Relaxed surfaces of NaTiW3N16Si8 (P-6m2)

Miller indices refer to the conventional cell with roughly a = 5.8 Å, c = 11.1 Å. A slab's termination, or an adsorbate's site, needn't be the most stable one. Unless it was free, the lattice is the bulk crystal's, which may come from another functional.

A (0001) slab (16 N, 1 Na, 8 Si, 1 Ti and 3 W atoms), relaxed in r2SCAN with the first 11 atoms held:
29
Lattice="5.8013 0 0 -2.9006 5.024 0 0 0 23.9542" pbc="T T F"
Si 0 1.683 10.118
Si -1.443 4.182 10.118
Si 1.443 4.182 10.118
N 0 1.677 11.812
N 2.901 1.675 11.775
N -1.448 4.186 11.812
N 1.448 4.186 11.812
Ti 0 0 13.039
W -1.447 2.514 13.039
W 1.447 2.514 13.039
W 0 5.021 13.039
Na 0 0 7.579
N 1.438 0.83 9.507
N 4.364 0.83 9.507
N 0 3.349 9.531
N 2.901 3.364 9.507
Si 2.901 1.675 10.065
N 0 1.686 14.259
N 2.901 1.675 14.275
N -1.441 4.181 14.259
N 1.441 4.181 14.259
Si 0 1.675 15.993
Si 2.901 1.675 16.019
Si -1.45 4.186 15.993
Si 1.45 4.186 15.993
N 1.449 0.837 16.491
N 4.352 0.837 16.491
N 0 3.349 16.498
N 2.901 3.35 16.491
